Relaxed crystal structures

ScMgGa (P-62m), relaxed in r2SCAN:
{"group": "P-62m", "cell": {"a": 6.984, "c": 4.236}, "sites": [["Sc", "3f", 0.5712, 0, 0], ["Mg", "3g", 0.2457, 0, 0.5], ["Ga", "2d", "1/3", "2/3", 0.5], ["Ga", "1a", 0, 0, 0]]}

ScMgGa (P4/nmm), relaxed in r2SCAN:
{"group": "P4/nmm", "origin": 2, "cell": {"a": 4.066, "c": 7.362}, "sites": [["Mg", "2a", 0.75, 0.25, 0], ["Ga", "2c", 0.25, 0.25, 0.2638], ["Sc", "2c", 0.25, 0.25, 0.6448]]}

ScMgGa (P63/mmc), relaxed in r2SCAN:
{"group": "P6_3/mmc", "cell": {"a": 4.573, "c": 6.481}, "sites": [["Sc", "2a", 0, 0, 0], ["Mg", "2c", "1/3", "2/3", 0.25], ["Ga", "2d", "1/3", "2/3", 0.75]]}

ScMgGa (Cmcm), relaxed in r2SCAN:
{"group": "Cmcm", "cell": {"a": 3.98, "b": 16.803, "c": 3.838}, "sites": [["Sc", "4c", 0, 0.417, 0.25], ["Mg", "4c", 0, 0.2069, 0.25], ["Ga", "4c", 0, 0.0468, 0.25]]}

Sc2Mg4Ga3 (Amm2), relaxed in r2SCAN:
{"group": "Amm2", "cell": {"a": 4.18, "b": 12.16, "c": 7.066}, "sites": [["Sc", "4d", 0, 0.2871, 0.7145], ["Mg", "2a", 0, 0, 0.5847], ["Mg", "2b", 0.5, 0, 0.251], ["Mg", "4e", 0.5, 0.1222, 0.8779], ["Ga", "4e", 0.5, 0.3308, -0.002], ["Ga", "2a", 0, 0, 0.0031]]}

ScMgGa (P63/mmc), relaxed in r2SCAN:
{"group": "P6_3/mmc", "cell": {"a": 4.755, "c": 5.877}, "sites": [["Sc", "2c", "1/3", "2/3", 0.25], ["Mg", "2a", 0, 0, 0], ["Ga", "2d", "1/3", "2/3", 0.75]]}

ScMgGa (P-62m), relaxed in r2SCAN:
{"group": "P-62m", "cell": {"a": 7.796, "c": 3.517}, "sites": [["Mg", "3f", 0.6081, 0, 0], ["Sc", "3g", 0.275, 0, 0.5], ["Ga", "2d", "1/3", "2/3", 0.5], ["Ga", "1a", 0, 0, 0]]}
